Relaxed point defects in CuCNS (R3m)

Each is one defect in a periodic cell, named by the atoms that it adds and removes. Nearby atoms may have rearranged, and its site needn't be the most stable one. Unless it was free, the lattice is the bulk crystal's, which may come from another functional.

Cu in place of one N atom (C12Cu13N11S12, charge -1, atomic moments summing to 0.6 μB), loosely relaxed in r2SCAN:
48
Lattice="-7.5766 2.1872 -5.4589 -1.8942 -7.6552 -5.4589 -9.4708 1.0936 5.4589" pbc="T T T"
Cu -8.643 -5.671 -9.817
S -9.396 -5.472 -6.491
S -5.636 -5.461 -6.194
S -11.373 -2.277 -6.241
S -7.575 -2.194 -6.233
Cu -11.206 -4.549 -5.524
Cu -7.66 -4.46 -5.534
Cu -5.698 -1.176 -5.459
Cu -15.031 -4.269 -5.428
Cu -9.49 -1.086 -5.419
N -7.552 -4.385 -3.649
N -3.684 -4.359 -3.597
N -11.313 -4.341 -3.647
N -5.584 -1.22 -3.578
N -16.992 -1.094 -3.598
N -13.225 -1.092 -3.628
N -14.946 -4.258 -3.547
N -9.618 -1.389 -3.536
Cu -8.523 0.448 -3.428
C -7.558 1.805 -2.694
C -7.561 -4.379 -2.477
C -11.336 -4.313 -2.475
C -13.24 -1.105 -2.457
C -3.737 -4.393 -2.427
C -15.018 -4.317 -2.378
C -5.613 -1.187 -2.405
C -17.018 -1.088 -2.426
C -9.347 -0.9 -2.438
C -11.381 2.203 -2.43
S -11.344 -4.397 -0.827
S -7.569 -4.343 -0.822
S -13.254 -1.107 -0.806
S -5.712 -1.11 -0.771
S -1.949 -1.131 -0.784
S -11.341 2.179 -0.781
S -9.459 -1.091 -0.726
S -15.038 2.175 -0.56
Cu -5.638 -3.299 -0.053
Cu -13.171 -3.282 -0.015
Cu -9.504 -3.29 -0.025
Cu -11.342 -0.018 -0.028
Cu -3.824 -0.028 -0.026
Cu -8.298 0.543 0.303
N -11.437 -0.006 1.857
N -3.82 0.044 1.857
N -8.063 0.425 2.164
C -11.472 -0.056 3.028
C -7.847 0.278 3.306

Cu in place of one S atom (C12Cu13N12S11, charge +1), loosely relaxed in r2SCAN:
48
Lattice="-7.5766 2.1872 -5.4589 -1.8942 -7.6552 -5.4589 -9.4708 1.0936 5.4589" pbc="T T T"
N -9.906 -5.494 -8.009
C -9.854 -5.372 -6.831
S -5.63 -5.501 -6.285
S -11.356 -2.237 -6.279
S -7.554 -2.122 -6.274
Cu -11.302 -4.432 -5.592
Cu -15.195 -4.345 -5.529
Cu -7.21 -4.16 -5.482
Cu -9.478 -1.212 -5.424
Cu -9.259 -5.589 -4.994
Cu -8.397 1.921 -4.337
N -7.873 -4.56 -3.736
N -11.181 -4.439 -3.678
N -15.182 -4.276 -3.651
N -5.631 -0.965 -3.694
N -3.703 -4.361 -3.649
N -16.976 -1.171 -3.642
N -13.211 -1.063 -3.632
N -9.439 -1.169 -3.541
N -11.415 2.232 -3.543
C -7.714 -4.451 -2.566
C -11.281 -4.386 -2.507
C -3.733 -4.377 -2.478
C -15.159 -4.321 -2.483
C -17.001 -1.126 -2.474
C -13.192 -1.057 -2.46
C -5.65 -1.034 -2.525
C -9.478 -1.145 -2.371
C -11.407 2.187 -2.371
S -15.117 2.197 -0.982
S -11.37 -4.434 -0.859
S -7.566 -4.342 -0.935
S -5.622 -1.113 -0.865
S -13.187 -1.065 -0.8
S -9.545 -1.124 -0.714
S -11.364 2.177 -0.718
S -1.949 -1.159 -0.568
Cu -9.514 -3.362 -0.064
Cu -13.2 -3.265 -0.088
Cu -5.641 -3.286 -0.064
Cu -15.077 0.048 -0.122
Cu -7.565 -0.424 -0.04
Cu -3.833 0.041 0.031
Cu -11.361 0.039 0.187
N -7.428 0.421 1.695
N -11.172 0.121 2.075
C -7.44 0.194 2.862
C -11.169 0.123 3.249

Cu in place of one S atom (C12Cu13N12S11, charge -1), loosely relaxed in r2SCAN:
48
Lattice="-7.5766 2.1872 -5.4589 -1.8942 -7.6552 -5.4589 -9.4708 1.0936 5.4589" pbc="T T T"
N -8.825 -5.274 -9.615
C -9.012 -5.235 -8.465
Cu -9.495 -5.336 -6.748
S -5.762 -5.49 -6.16
S -11.323 -2.253 -6.188
S -7.625 -2.254 -6.139
Cu -5.727 -1.158 -5.477
Cu -15.139 -4.446 -5.389
Cu -3.873 -4.432 -5.417
Cu -9.477 -1.089 -5.407
Cu -13.043 -0.951 -5.44
Cu -11.215 -4.93 -5.221
Cu -8.891 -5.07 -4.546
N -11.612 -4.074 -3.57
N -5.579 -1.079 -3.6
N -13.063 -0.985 -3.557
N -15.084 -4.482 -3.511
N -3.752 -4.354 -3.546
N -17.101 -0.968 -3.489
N -9.429 -0.98 -3.528
N -11.245 2.179 -3.545
N -7.746 -4.432 -3.244
C -3.743 -4.356 -2.374
C -11.52 -4.101 -2.399
C -13.169 -1.07 -2.394
C -5.59 -1.085 -2.429
C -9.452 -0.999 -2.357
C -11.282 2.167 -2.374
C -15.123 -4.461 -2.339
C -17.102 -1.023 -2.318
C -7.632 -4.384 -2.073
S -15.025 2.086 -0.893
S -11.364 -4.286 -0.774
S -13.288 -1.15 -0.752
S -1.888 -1.099 -0.768
S -5.704 -1.03 -0.786
S -9.478 -1.054 -0.707
S -11.355 2.166 -0.723
S -7.516 -4.343 -0.44
Cu -11.426 -0.029 -0.007
Cu -3.806 -0.013 0.033
Cu -9.485 -3.22 0.09
Cu -8.097 0.561 0.212
N -7.374 -0.296 1.757
N -11.424 -0.027 1.871
C -7.346 -0.262 2.931
C -11.417 -0.032 3.041
Cu -9.401 1.062 4.978

Cu in place of one S atom (C12Cu13N12S11, charge -2, atomic moments summing to 0.5 μB), loosely relaxed in r2SCAN:
48
Lattice="-7.5766 2.1872 -5.4589 -1.8942 -7.6552 -5.4589 -9.4708 1.0936 5.4589" pbc="T T T"
N -9.244 -5.414 -9.567
C -9.583 -5.509 -8.45
Cu -9.836 -5.646 -6.682
S -11.306 -2.132 -6.197
S -5.694 -5.439 -6.135
S -7.564 -2.225 -6.137
Cu -15.065 -4.464 -5.368
Cu -3.788 -4.396 -5.412
Cu -9.419 -1.053 -5.436
Cu -5.698 -1.107 -5.425
Cu -13.178 -1.046 -5.449
Cu -11.236 -4.356 -5.295
Cu -9.052 -5.188 -4.604
N -5.541 -1.16 -3.563
N -13.143 -1.019 -3.566
N -9.384 -0.991 -3.555
N -11.241 2.201 -3.562
N -15.05 -4.494 -3.482
N -3.769 -4.232 -3.547
N -11.665 -3.799 -3.541
N -17.109 -0.945 -3.484
N -8.001 -4.599 -3.243
C -3.756 -4.227 -2.374
C -11.582 -3.904 -2.372
C -13.186 -1.059 -2.397
C -5.537 -1.148 -2.391
C -9.39 -1.032 -2.384
C -11.278 2.215 -2.39
C -15.064 -4.442 -2.311
C -17.069 -0.991 -2.313
C -7.745 -4.477 -2.099
S -11.34 -4.277 -0.779
S -13.223 -1.092 -0.751
S -5.606 -1.074 -0.754
S -1.85 -1.076 -0.844
S -15.015 2.131 -0.8
S -9.38 -1.038 -0.735
S -11.268 2.226 -0.742
S -7.55 -4.365 -0.47
Cu -11.327 0.028 -0.08
Cu -3.72 0.031 0.017
Cu -9.524 -3.175 0.087
Cu -7.492 0.154 0.131
N -11.373 -0.007 1.798
N -7.195 -0.492 1.883
C -11.391 -0.02 2.969
C -7.239 -0.382 3.053
Cu -9.356 1.135 4.949

C in place of one S atom (C13Cu12N12S11, charge -2), loosely relaxed in r2SCAN:
48
Lattice="-7.5766 2.1872 -5.4589 -1.8942 -7.6552 -5.4589 -9.4708 1.0936 5.4589" pbc="T T T"
N -9.292 -5.362 -8.968
C -9.421 -5.443 -7.777
C -9.524 -5.502 -6.442
S -5.704 -5.472 -6.21
S -11.405 -2.222 -6.226
S -7.578 -2.205 -6.218
Cu -3.834 -4.426 -5.455
Cu -9.511 -1.151 -5.478
Cu -5.726 -1.102 -5.458
Cu -15.188 -4.403 -5.448
Cu -7.646 2.154 -5.359
Cu -10.775 -4.685 -5.267
Cu -8.2 -4.743 -5.277
N -7.566 -4.371 -3.572
N -15.07 -4.336 -3.565
N -3.773 -4.282 -3.578
N -13.22 -1.078 -3.578
N -9.474 -1.089 -3.591
N -5.609 -1.14 -3.58
N -16.983 -1.045 -3.574
N -11.379 2.175 -3.59
N -11.338 -4.339 -3.547
C -15.089 -4.374 -2.392
C -7.555 -4.365 -2.396
C -11.39 -4.346 -2.372
C -3.793 -4.307 -2.404
C -13.249 -1.091 -2.406
C -9.521 -1.124 -2.419
C -5.632 -1.146 -2.406
C -17.021 -1.041 -2.401
C -11.429 2.154 -2.417
S -13.291 -1.118 -0.758
S -9.501 -1.127 -0.78
S -5.71 -1.105 -0.769
S -11.416 2.182 -0.778
S -11.411 -4.397 -0.72
S -7.57 -4.376 -0.743
S -1.913 -1.101 -0.748
S -15.192 2.17 -0.713
Cu -9.508 -3.286 0
Cu -5.66 -3.256 -0.002
Cu -11.361 0 -0.007
Cu -3.822 0.001 -0.017
Cu -7.542 0.67 0.199
N -11.327 0.016 1.883
N -7.522 0.004 1.918
C -11.353 0.002 3.057
C -7.556 -0.035 3.093

C in place of one S atom (C13Cu12N12S11, charge -1, atomic moments summing to 0.8 μB), loosely relaxed in r2SCAN:
48
Lattice="-7.5766 2.1872 -5.4589 -1.8942 -7.6552 -5.4589 -9.4708 1.0936 5.4589" pbc="T T T"
N -9.349 -5.392 -9.053
C -9.404 -5.439 -7.863
C -9.413 -5.462 -6.521
S -5.747 -5.481 -6.178
S -11.381 -2.29 -6.171
S -7.604 -2.211 -6.193
Cu -8.008 -4.633 -5.453
Cu -15.147 -4.375 -5.423
Cu -3.841 -4.399 -5.418
Cu -9.518 -1.12 -5.442
Cu -5.726 -1.112 -5.429
Cu -7.615 2.159 -5.449
Cu -10.646 -4.718 -5.294
N -11.244 -4.378 -3.557
N -7.581 -4.378 -3.617
N -17.003 -1.092 -3.555
N -13.245 -1.093 -3.566
N -9.467 -1.084 -3.557
N -11.367 2.184 -3.56
N -3.758 -4.378 -3.53
N -15.123 -4.327 -3.539
N -5.682 -1.064 -3.539
C -15.151 -4.361 -2.367
C -11.342 -4.369 -2.388
C -7.579 -4.378 -2.443
C -3.773 -4.406 -2.358
C -17.041 -1.086 -2.383
C -13.283 -1.111 -2.394
C -9.514 -1.115 -2.385
C -5.714 -1.067 -2.367
C -11.409 2.159 -2.388
S -7.587 -4.379 -0.786
S -11.408 -4.393 -0.739
S -13.306 -1.108 -0.741
S -9.517 -1.119 -0.742
S -5.772 -1.061 -0.719
S -1.947 -1.113 -0.744
S -15.172 2.168 -0.737
S -11.395 2.16 -0.745
Cu -9.502 -3.295 0.016
Cu -5.673 -3.274 0.001
Cu -11.397 -0.017 0.001
Cu -3.836 -0.012 0.012
Cu -7.521 0.715 0.132
N -11.372 -0.004 1.888
N -7.52 0.087 1.899
C -11.397 -0.017 3.06
C -7.553 0.016 3.07
